Relaxed structures: amorphous Al0.5Er0.5O1.09N0.27 on GaN

The learned potential PET-MAD made the insulator by melting and quenching. DFT then relaxed each cell, the stacks only partly.

A periodic stack with two interfaces, and hydrogen caps where the channel is cut (Al25Er25Ga120H18N136O60), relaxed in r2SCAN:
384
Lattice="9.5674 5.5237 0 -9.5674 5.5237 0 0 0 46.4778" pbc="T T T"
Ga -3.197 5.499 0.046
Ga -6.431 5.59 0.04
Ga 6.34 5.576 0.02
Ga 4.75 8.286 0.356
N -0.024 1.814 0.621
N 3.142 1.89 0.638
N -1.599 4.568 0.615
N 1.58 4.612 0.569
N 7.927 4.608 0.589
N -3.24 7.366 0.578
N -0.04 7.383 0.603
N 1.549 10.139 0.573
N -3.195 1.891 0.693
N -4.84 4.624 0.663
N 4.775 4.635 0.664
N 3.141 7.38 0.662
Ga 1.589 4.6 2.543
Ga -3.192 7.381 2.542
Ga -0.013 7.369 2.544
Ga -1.595 10.118 2.549
Ga -3.168 1.839 2.638
Ga 0.002 1.834 2.564
Ga 3.182 1.861 2.577
Ga -4.79 4.626 2.638
Ga -1.585 4.594 2.57
Ga 4.782 4.604 2.588
Ga 3.16 7.354 2.623
Ga 1.58 10.126 2.556
N 0 0 3.237
N -4.784 2.762 3.237
N -1.595 2.762 3.237
N 1.595 2.762 3.237
N 4.784 2.762 3.237
N -6.378 5.524 3.237
N -3.189 5.524 3.237
N 0 5.524 3.237
N 3.189 5.524 3.237
N 6.378 5.524 3.237
N -1.595 8.286 3.237
N 1.595 8.286 3.237
Ga 0 0 5.194
Ga -4.784 2.762 5.194
Ga -1.595 2.762 5.194
Ga 1.595 2.762 5.194
Ga 4.784 2.762 5.194
Ga -6.378 5.524 5.194
Ga -3.189 5.524 5.194
Ga 0 5.524 5.194
Ga 3.189 5.524 5.194
Ga 6.378 5.524 5.194
Ga -1.595 8.286 5.194
Ga 1.595 8.286 5.194
N -3.189 1.841 5.835
N 0 1.841 5.835
N 3.189 1.841 5.835
N -7.973 4.603 5.835
N -4.784 4.603 5.835
N -1.595 4.603 5.835
N 1.595 4.603 5.835
N 4.784 4.603 5.835
N 7.973 4.603 5.835
N -3.189 7.365 5.835
N 0 7.365 5.835
N 3.189 7.365 5.835
Ga -3.189 1.841 7.792
Ga 0 1.841 7.792
Ga 3.189 1.841 7.792
Ga -7.973 4.603 7.792
Ga -4.784 4.603 7.792
Ga -1.595 4.603 7.792
Ga 1.595 4.603 7.792
Ga 4.784 4.603 7.792
Ga 7.973 4.603 7.792
Ga -3.189 7.365 7.792
Ga 0 7.365 7.792
Ga 3.189 7.365 7.792
N 0 0 8.432
N -4.784 2.762 8.432
N -1.595 2.762 8.432
N 1.595 2.762 8.432
N 4.784 2.762 8.432
N -6.378 5.524 8.432
N -3.189 5.524 8.432
N 0 5.524 8.432
N 3.189 5.524 8.432
N 6.378 5.524 8.432
N -1.595 8.286 8.432
N 1.595 8.286 8.432
Ga 0 0 10.389
Ga -4.784 2.762 10.389
Ga -1.595 2.762 10.389
Ga 1.595 2.762 10.389
Ga 4.784 2.762 10.389
Ga -6.378 5.524 10.389
Ga -3.189 5.524 10.389
Ga 0 5.524 10.389
Ga 3.189 5.524 10.389
Ga 6.378 5.524 10.389
Ga -1.595 8.286 10.389
Ga 1.595 8.286 10.389
N -3.189 1.841 11.029
N 0 1.841 11.029
N 3.189 1.841 11.029
N -7.973 4.603 11.029
N -4.784 4.603 11.029
N -1.595 4.603 11.029
N 1.595 4.603 11.029
N 4.784 4.603 11.029
N 7.973 4.603 11.029
N -3.189 7.365 11.029
N 0 7.365 11.029
N 3.189 7.365 11.029
H -3.189 1.841 12.049
H 0 1.841 12.049
H 3.189 1.841 12.049
H -7.973 4.603 12.049
H -1.595 4.603 12.049
H 4.784 4.603 12.049
H -3.189 7.365 12.049
H 0 7.365 12.049
H 3.189 7.365 12.049
H -3.189 1.841 16.009
H 0 1.841 16.009
H 3.189 1.841 16.009
H -7.973 4.603 16.009
H -1.595 4.603 16.009
H 4.784 4.603 16.009
H -3.189 7.365 16.009
H 0 7.365 16.009
H 3.189 7.365 16.009
N -3.189 1.841 17.029
N 0 1.841 17.029
N 3.189 1.841 17.029
N -7.973 4.603 17.029
N -4.784 4.603 17.029
N -1.595 4.603 17.029
N 1.595 4.603 17.029
N 4.784 4.603 17.029
N 7.973 4.603 17.029
N -3.189 7.365 17.029
N 0 7.365 17.029
N 3.189 7.365 17.029
Ga 0 0 17.669
Ga -4.784 2.762 17.669
Ga -1.595 2.762 17.669
Ga 1.595 2.762 17.669
Ga 4.784 2.762 17.669
Ga -6.378 5.524 17.669
Ga -3.189 5.524 17.669
Ga 0 5.524 17.669
Ga 3.189 5.524 17.669
Ga 6.378 5.524 17.669
Ga -1.595 8.286 17.669
Ga 1.595 8.286 17.669
N 0 0 19.626
N -4.784 2.762 19.626
N -1.595 2.762 19.626
N 1.595 2.762 19.626
N 4.784 2.762 19.626
N -6.378 5.524 19.626
N -3.189 5.524 19.626
N 0 5.524 19.626
N 3.189 5.524 19.626
N 6.378 5.524 19.626
N -1.595 8.286 19.626
N 1.595 8.286 19.626
Ga -3.189 1.841 20.266
Ga 0 1.841 20.266
Ga 3.189 1.841 20.266
Ga -7.973 4.603 20.266
Ga -4.784 4.603 20.266
Ga -1.595 4.603 20.266
Ga 1.595 4.603 20.266
Ga 4.784 4.603 20.266
Ga 7.973 4.603 20.266
Ga -3.189 7.365 20.266
Ga 0 7.365 20.266
Ga 3.189 7.365 20.266
N -3.189 1.841 22.223
N 0 1.841 22.223
N 3.189 1.841 22.223
N -7.973 4.603 22.223
N -4.784 4.603 22.223
N -1.595 4.603 22.223
N 1.595 4.603 22.223
N 4.784 4.603 22.223
N 7.973 4.603 22.223
N -3.189 7.365 22.223
N 0 7.365 22.223
N 3.189 7.365 22.223
Ga 0 0 22.863
Ga -4.784 2.762 22.863
Ga -1.595 2.762 22.863
Ga 1.595 2.762 22.863
Ga 4.784 2.762 22.863
Ga -6.378 5.524 22.863
Ga -3.189 5.524 22.863
Ga 0 5.524 22.863
Ga 3.189 5.524 22.863
Ga 6.378 5.524 22.863
Ga -1.595 8.286 22.863
Ga 1.595 8.286 22.863
N 0 0 24.82
N -4.784 2.762 24.82
N -1.595 2.762 24.82
N 1.595 2.762 24.82
N 4.784 2.762 24.82
N -6.378 5.524 24.82
N -3.189 5.524 24.82
N 0 5.524 24.82
N 3.189 5.524 24.82
N 6.378 5.524 24.82
N -1.595 8.286 24.82
N 1.595 8.286 24.82
Ga -7.963 4.613 25.436
Ga 3.199 7.354 25.447
Ga -3.183 1.84 25.483
Ga 3.193 1.844 25.495
Ga 0.005 1.858 25.513
Ga -4.776 4.606 25.511
Ga -1.599 4.599 25.452
Ga 1.612 4.59 25.456
Ga 4.792 4.599 25.51
Ga 7.969 4.602 25.463
Ga -3.188 7.371 25.467
Ga -0.009 7.36 25.457
N -3.16 1.835 27.447
N 1.669 4.544 27.387
N -7.931 4.618 27.371
N -1.575 4.589 27.37
N 0.005 7.333 27.431
N 3.217 7.337 27.376
N -3.15 7.389 27.39
N -1.57 10.129 27.414
N 0.029 1.87 27.544
N -4.737 4.606 27.536
N 4.838 4.593 27.504
N -6.346 7.348 27.464
Ga 1.612 8.284 27.906
Ga -9.527 5.509 28.01
Ga 0.046 5.454 27.963
Ga -1.605 2.808 28.146
Ga -6.365 5.511 28.11
Ga 3.208 5.501 28.101
Ga 6.436 5.54 28.095
Ga -3.091 5.571 28.096
Ga 4.796 8.248 28.082
Ga -1.568 8.282 28.078
Ga 1.669 2.746 28.171
Ga -4.723 8.239 28.16
O 0.233 4.925 29.707
O 1.783 8.347 29.726
O -2.594 5.944 29.82
O 0.017 10.73 29.826
O -1.955 3.021 29.949
O 4.611 7.887 29.908
N 3.069 5.53 30.023
O -6.611 5.649 30.01
O -1.651 8.532 29.959
O 6.646 5.578 30.075
N -4.623 8.041 30.052
O 2.072 2.791 30.197
Al 3.012 7.307 30.47
Al 1.672 4.517 30.638
Al -1.44 10.194 30.67
Al -6.066 7.17 30.775
Al -2.918 7.488 30.823
Er 4.851 4.55 31.098
Er 1.561 9.931 31.118
Er -1.284 4.73 31.203
Er -3.309 2.17 31.35
O 0.918 5.011 32.19
O -2.558 6.23 32.235
N 2.555 7.706 32.18
N -3.134 8.815 32.226
O -4.579 3.853 32.278
N 8.801 5.156 32.42
N -5.44 6.635 32.589
O -1.785 3.087 32.687
O 3.792 3.917 32.938
Al -4.004 5.401 32.855
O 5.793 5.961 32.939
Al 7.154 4.667 33.149
Al 1.51 6.463 33.088
Al 3.602 8.753 33.206
Al -4.572 8.192 33.254
O -7.26 4.566 33.448
Er -0.478 1.682 33.566
O 0.094 7.325 33.738
O 1.625 1.942 33.946
Al -6.694 6.22 33.919
O 2.66 5.873 34.323
Al 4.44 6.166 34.276
Er 0.287 9.324 34.382
O -3.272 5.143 34.456
Er -2.012 6.948 34.535
O 4.482 7.921 34.484
O -1.883 9.551 34.716
Er 2.529 3.792 34.894
N -4.063 7.964 35.002
Er -3.108 3.127 35.231
O -1.484 1.653 35.374
O -6.16 6.051 35.582
O 5.102 5.315 35.657
Al 6.255 3.951 35.817
O -1.091 6.852 36.435
Al -5.022 7.172 36.354
O 0.676 9.565 36.398
O 1.011 4.008 36.474
O 3.433 2.988 36.791
N -2.618 3.735 37.24
Er -0.77 4.937 37.305
Er -7.339 5.173 37.296
O -5.662 3.801 37.418
N -2.836 9.322 37.512
Al 1.895 3.051 37.693
O 1.154 1.474 37.791
Er -1.214 1.267 37.884
O -4.312 6.466 37.893
Al -4.121 4.41 37.999
Er -0.647 8.541 37.981
Er 5.01 5.365 38.234
Al -3.491 8.069 38.73
O 3.274 6.36 38.928
O -0.53 10.603 39.099
O -0.305 5.394 39.245
O 2.168 3.641 39.306
O 6.583 6.448 39.264
O 0.964 7.998 39.443
Er 3.143 8.469 39.365
O -0.639 2.434 39.516
O -7.106 5.055 39.475
O -4.323 3.854 39.706
N -2.007 7.768 39.748
N 5.143 3.785 39.765
Er 1.112 1.091 40.205
Er 1.675 5.636 40.196
Er 7.323 4.571 40.411
Al -1.317 6.219 40.443
Al 3.531 3.449 40.507
Er -2.386 2.867 40.628
Er -4.729 5.732 40.914
O -6.324 7.277 40.903
O -2.486 5.12 41.231
Al 0.652 8.097 41.2
N 2.468 7.754 41.688
N -0.067 6.515 41.787
N 2.95 4.41 42.017
O -0.044 9.482 42.059
O -1.268 1.831 42.264
Al 4.097 8.174 42.297
O 5.578 7.315 42.384
O 1.264 0.991 42.473
N -5.477 4.391 42.541
O 7.047 5.005 42.591
O -4.332 6.819 42.779
Er 2.987 2.26 43.141
Er -7.677 4.463 43.259
Er 4.805 4.814 43.418
Er 1.599 6.232 43.422
Er -1.822 6.339 43.385
Al 6.978 6.831 43.417
Al -1.189 9.694 43.477
Al -0.01 1.667 43.635
Al -4.753 5.461 43.807
N -1.711 8.274 44.413
O -0.157 10.941 44.438
O -1.52 2.26 44.615
O 1.277 2.553 44.555
O -0.136 5.598 44.583
O 3.31 5.807 44.64
O 1.701 8.271 44.56
O 4.347 3.147 44.653
O -3.291 5.181 44.708
O -6.305 5.744 44.661
O 6.109 5.978 44.737
Ga -1.642 8.286 46.262
Ga -1.6 2.732 46.4
Ga 1.534 2.765 46.386
Ga 4.731 2.813 46.415
Ga -0.036 5.541 46.411
Ga 3.204 5.537 46.443
Ga 9.497 5.512 46.401
Ga 1.546 8.281 46.392

A periodic stack with two interfaces, and hydrogen caps where the channel is cut (Al25Er25Ga120H18N136O60), relaxed in r2SCAN:
384
Lattice="9.5674 5.5237 0 -9.5674 5.5237 0 0 0 46.8309" pbc="T T T"
Ga 9.555 5.529 0.023
Ga 1.578 8.316 0.006
Ga 1.59 2.766 0.092
Ga -3.252 5.515 0.101
Ga 0.018 5.508 0.097
Ga -1.683 8.338 0.053
N 4.742 4.634 0.523
N -0.018 1.844 0.649
N -7.979 4.628 0.633
N -4.849 4.595 0.638
N -1.604 4.585 0.648
N 7.921 4.652 0.62
N -6.38 7.359 0.643
N -0.05 7.392 0.613
N 3.158 7.382 0.646
N 6.374 7.357 0.576
N 1.608 4.614 0.678
N -3.256 7.374 0.675
Ga 4.777 4.609 2.53
Ga -0.006 1.842 2.599
Ga -7.964 4.611 2.573
Ga -4.806 4.601 2.58
Ga -1.596 4.595 2.6
Ga 1.607 4.607 2.611
Ga 7.961 4.617 2.582
Ga -6.37 7.355 2.579
Ga -3.205 7.369 2.607
Ga -0.004 7.375 2.586
Ga 3.186 7.366 2.582
Ga 6.379 7.36 2.554
N 0 0 3.237
N -4.784 2.762 3.237
N -1.595 2.762 3.237
N 1.595 2.762 3.237
N 4.784 2.762 3.237
N -6.378 5.524 3.237
N -3.189 5.524 3.237
N 0 5.524 3.237
N 3.189 5.524 3.237
N 6.378 5.524 3.237
N -1.595 8.286 3.237
N 1.595 8.286 3.237
Ga 0 0 5.194
Ga -4.784 2.762 5.194
Ga -1.595 2.762 5.194
Ga 1.595 2.762 5.194
Ga 4.784 2.762 5.194
Ga -6.378 5.524 5.194
Ga -3.189 5.524 5.194
Ga 0 5.524 5.194
Ga 3.189 5.524 5.194
Ga 6.378 5.524 5.194
Ga -1.595 8.286 5.194
Ga 1.595 8.286 5.194
N -3.189 1.841 5.835
N 0 1.841 5.835
N 3.189 1.841 5.835
N -7.973 4.603 5.835
N -4.784 4.603 5.835
N -1.595 4.603 5.835
N 1.595 4.603 5.835
N 4.784 4.603 5.835
N 7.973 4.603 5.835
N -3.189 7.365 5.835
N 0 7.365 5.835
N 3.189 7.365 5.835
Ga -3.189 1.841 7.792
Ga 0 1.841 7.792
Ga 3.189 1.841 7.792
Ga -7.973 4.603 7.792
Ga -4.784 4.603 7.792
Ga -1.595 4.603 7.792
Ga 1.595 4.603 7.792
Ga 4.784 4.603 7.792
Ga 7.973 4.603 7.792
Ga -3.189 7.365 7.792
Ga 0 7.365 7.792
Ga 3.189 7.365 7.792
N 0 0 8.432
N -4.784 2.762 8.432
N -1.595 2.762 8.432
N 1.595 2.762 8.432
N 4.784 2.762 8.432
N -6.378 5.524 8.432
N -3.189 5.524 8.432
N 0 5.524 8.432
N 3.189 5.524 8.432
N 6.378 5.524 8.432
N -1.595 8.286 8.432
N 1.595 8.286 8.432
Ga 0 0 10.389
Ga -4.784 2.762 10.389
Ga -1.595 2.762 10.389
Ga 1.595 2.762 10.389
Ga 4.784 2.762 10.389
Ga -6.378 5.524 10.389
Ga -3.189 5.524 10.389
Ga 0 5.524 10.389
Ga 3.189 5.524 10.389
Ga 6.378 5.524 10.389
Ga -1.595 8.286 10.389
Ga 1.595 8.286 10.389
N -3.189 1.841 11.029
N 0 1.841 11.029
N 3.189 1.841 11.029
N -7.973 4.603 11.029
N -4.784 4.603 11.029
N -1.595 4.603 11.029
N 1.595 4.603 11.029
N 4.784 4.603 11.029
N 7.973 4.603 11.029
N -3.189 7.365 11.029
N 0 7.365 11.029
N 3.189 7.365 11.029
H -3.189 1.841 12.049
H 0 1.841 12.049
H 3.189 1.841 12.049
H -7.973 4.603 12.049
H -1.595 4.603 12.049
H 4.784 4.603 12.049
H -3.189 7.365 12.049
H 0 7.365 12.049
H 3.189 7.365 12.049
H -3.189 1.841 16.009
H 0 1.841 16.009
H 3.189 1.841 16.009
H -7.973 4.603 16.009
H -1.595 4.603 16.009
H 4.784 4.603 16.009
H -3.189 7.365 16.009
H 0 7.365 16.009
H 3.189 7.365 16.009
N -3.189 1.841 17.029
N 0 1.841 17.029
N 3.189 1.841 17.029
N -7.973 4.603 17.029
N -4.784 4.603 17.029
N -1.595 4.603 17.029
N 1.595 4.603 17.029
N 4.784 4.603 17.029
N 7.973 4.603 17.029
N -3.189 7.365 17.029
N 0 7.365 17.029
N 3.189 7.365 17.029
Ga 0 0 17.669
Ga -4.784 2.762 17.669
Ga -1.595 2.762 17.669
Ga 1.595 2.762 17.669
Ga 4.784 2.762 17.669
Ga -6.378 5.524 17.669
Ga -3.189 5.524 17.669
Ga 0 5.524 17.669
Ga 3.189 5.524 17.669
Ga 6.378 5.524 17.669
Ga -1.595 8.286 17.669
Ga 1.595 8.286 17.669
N 0 0 19.626
N -4.784 2.762 19.626
N -1.595 2.762 19.626
N 1.595 2.762 19.626
N 4.784 2.762 19.626
N -6.378 5.524 19.626
N -3.189 5.524 19.626
N 0 5.524 19.626
N 3.189 5.524 19.626
N 6.378 5.524 19.626
N -1.595 8.286 19.626
N 1.595 8.286 19.626
Ga -3.189 1.841 20.266
Ga 0 1.841 20.266
Ga 3.189 1.841 20.266
Ga -7.973 4.603 20.266
Ga -4.784 4.603 20.266
Ga -1.595 4.603 20.266
Ga 1.595 4.603 20.266
Ga 4.784 4.603 20.266
Ga 7.973 4.603 20.266
Ga -3.189 7.365 20.266
Ga 0 7.365 20.266
Ga 3.189 7.365 20.266
N -3.189 1.841 22.223
N 0 1.841 22.223
N 3.189 1.841 22.223
N -7.973 4.603 22.223
N -4.784 4.603 22.223
N -1.595 4.603 22.223
N 1.595 4.603 22.223
N 4.784 4.603 22.223
N 7.973 4.603 22.223
N -3.189 7.365 22.223
N 0 7.365 22.223
N 3.189 7.365 22.223
Ga 0 0 22.863
Ga -4.784 2.762 22.863
Ga -1.595 2.762 22.863
Ga 1.595 2.762 22.863
Ga 4.784 2.762 22.863
Ga -6.378 5.524 22.863
Ga -3.189 5.524 22.863
Ga 0 5.524 22.863
Ga 3.189 5.524 22.863
Ga 6.378 5.524 22.863
Ga -1.595 8.286 22.863
Ga 1.595 8.286 22.863
N 0 0 24.82
N -4.784 2.762 24.82
N -1.595 2.762 24.82
N 1.595 2.762 24.82
N 4.784 2.762 24.82
N -6.378 5.524 24.82
N -3.189 5.524 24.82
N 0 5.524 24.82
N 3.189 5.524 24.82
N 6.378 5.524 24.82
N -1.595 8.286 24.82
N 1.595 8.286 24.82
Ga -3.19 1.844 25.445
Ga -1.584 4.604 25.429
Ga 0.019 1.846 25.476
Ga 3.187 1.84 25.515
Ga -7.964 4.617 25.493
Ga -4.775 4.608 25.475
Ga 1.606 4.588 25.489
Ga 4.771 4.595 25.454
Ga -3.194 7.372 25.476
Ga -0.011 7.361 25.453
Ga 3.199 7.362 25.495
Ga -1.59 10.121 25.457
N -3.16 1.828 27.406
N 0.055 1.847 27.435
N -4.7 4.618 27.419
N -1.507 4.577 27.357
N 1.651 4.554 27.44
N 4.76 4.585 27.394
N -0.02 7.342 27.397
N -3.194 7.377 27.421
N -1.585 10.124 27.399
N -7.94 4.643 27.501
N -6.362 7.336 27.495
N 3.225 7.385 27.478
Ga 6.349 5.498 27.931
Ga -1.555 2.745 27.953
Ga -3.057 5.537 28.026
Ga 0.079 5.507 28.003
Ga 1.556 8.287 27.988
Ga -0.019 0.021 28.067
Ga -4.702 2.798 28.114
Ga -6.271 5.502 28.146
Ga 3.198 5.514 28.133
Ga -4.778 8.282 28.108
Ga -1.603 8.277 28.125
Ga 1.635 2.72 28.261
O 6.14 5.354 29.832
O 1.414 8.205 29.808
O -1.531 2.829 29.883
O 0.244 5.256 29.893
N -2.625 5.495 29.882
O 9.084 5.756 29.893
O 4.661 2.935 29.987
N -4.517 2.976 30.012
O -5.806 5.491 30.021
N -1.716 8.478 29.986
N 3.174 5.456 30.074
N 1.569 2.658 30.219
Al 7.678 4.759 30.483
Al -1.208 4.514 30.579
Al 4.708 4.591 30.636
Al 1.689 4.513 30.737
Al -4.196 4.864 30.712
Er 3.159 7.654 30.773
Al -2.527 7.059 30.909
Al -0.023 1.847 30.953
Al -3.027 2.451 30.951
Er -6.139 7.122 31.377
Er 0.125 8.481 31.547
O -4.015 6.502 31.813
O 7.291 6.707 31.804
O -0.423 3.607 31.917
O -3.288 3.892 32.033
O -1.182 6.829 32.174
O -1.581 9.76 32.18
O 2.183 8.745 32.29
O 0.327 0.815 32.38
O 4.835 4.544 32.405
O 1.829 4.937 32.541
Al 8.312 5.842 32.923
Al 0.419 4.192 33.356
O -6.415 6.408 33.436
Er 6.229 3.638 33.866
Er -3.02 4.854 33.941
Er -7.144 4.462 34.01
Al -1.022 6.933 34.007
Er 3.485 5.399 34.194
O -0.775 5.168 34.281
O 0.92 2.99 34.511
N 7.633 5.384 34.525
O -2.726 7.121 34.459
N 0.13 8.184 34.644
O 2.898 7.849 34.851
O -2.374 3.011 35.007
O 4.304 3.589 34.98
O -4.919 4.362 35.034
Er 2.712 2.005 35.239
O 5.187 6.664 35.276
Al 6.948 6.813 35.403
O 1.857 5.505 35.623
Al 4.411 8.173 35.613
Al 1.398 7.268 35.667
O -8.021 5.512 35.765
Er -0.441 10.021 35.865
Er -0.444 3.24 36.156
Al -4.82 4.982 36.763
O -1.545 1.327 36.875
O -5.676 6.475 37.029
O -3.205 5.394 37.193
O 1.566 2.765 37.288
O -5.372 3.329 37.283
N -2.062 9.453 37.415
N 1.41 7.528 37.494
O -0.388 4.808 37.633
Er -3.527 7.89 37.688
Er 1.834 5.047 37.78
O 3.802 6.097 38.135
Al 7.875 5.594 38.172
Er -7.628 6.322 38.175
Al 3.1 7.729 38.207
Al -1.905 5.266 38.36
O 0.071 10.716 38.432
Er -0.229 8.429 38.682
O -1.971 6.961 38.94
O 4.919 3.257 39.315
O 6.902 6.257 39.48
O -2.076 4.45 39.904
Er 4.886 5.354 39.856
O 2.977 8.118 39.896
O 2.459 5.25 40.33
N -6.826 6.128 40.322
N 0.22 7.724 40.678
Er -1.969 2.41 40.767
Al 1.923 6.937 40.983
Er -5.221 7.575 41.033
Er -1.561 6.285 41.145
Er -6.483 3.988 41.531
Al 1.488 1.039 41.73
Al 2.685 4.354 41.949
O -0.175 1.831 41.954
O 4.487 4.522 42.022
O -3.324 7.196 42.109
Al -0.075 8.933 42.154
N -3.244 1.974 42.386
O -1.639 9.771 42.449
N 2.557 2.509 42.462
N 2.78 7.544 42.51
N 1.222 10.304 42.464
O 1.418 5.254 42.724
O -1.526 4.777 42.753
O -0.048 7.504 43.209
Er 8.121 6.129 43.555
Er 4.544 6.613 43.581
Er -3.441 9.039 43.586
Er 0.294 3.681 43.682
Er -3.116 3.643 43.907
Al 1.588 6.864 43.897
Al 2.996 1.968 44.299
Al -8.051 4.655 44.339
Er -1.558 6.467 44.282
O 6.293 5.46 44.727
N -6.611 5.704 44.763
O -1.446 2.659 44.869
O 4.49 2.759 44.882
O 2.9 5.954 44.915
O 4.902 8.183 44.982
O 1.58 8.471 44.983
O 0.008 10.934 44.998
O 1.634 2.798 45.087
O -3.196 5.4 45.115
O 0.134 5.489 45.07
O -2.129 8.341 45.091
Ga -6.385 5.545 46.659
Ga 6.339 5.531 46.682
Ga 3.117 5.579 46.718
Ga -1.584 2.749 46.796
Ga 4.74 2.763 46.767
Ga 4.742 8.289 46.808
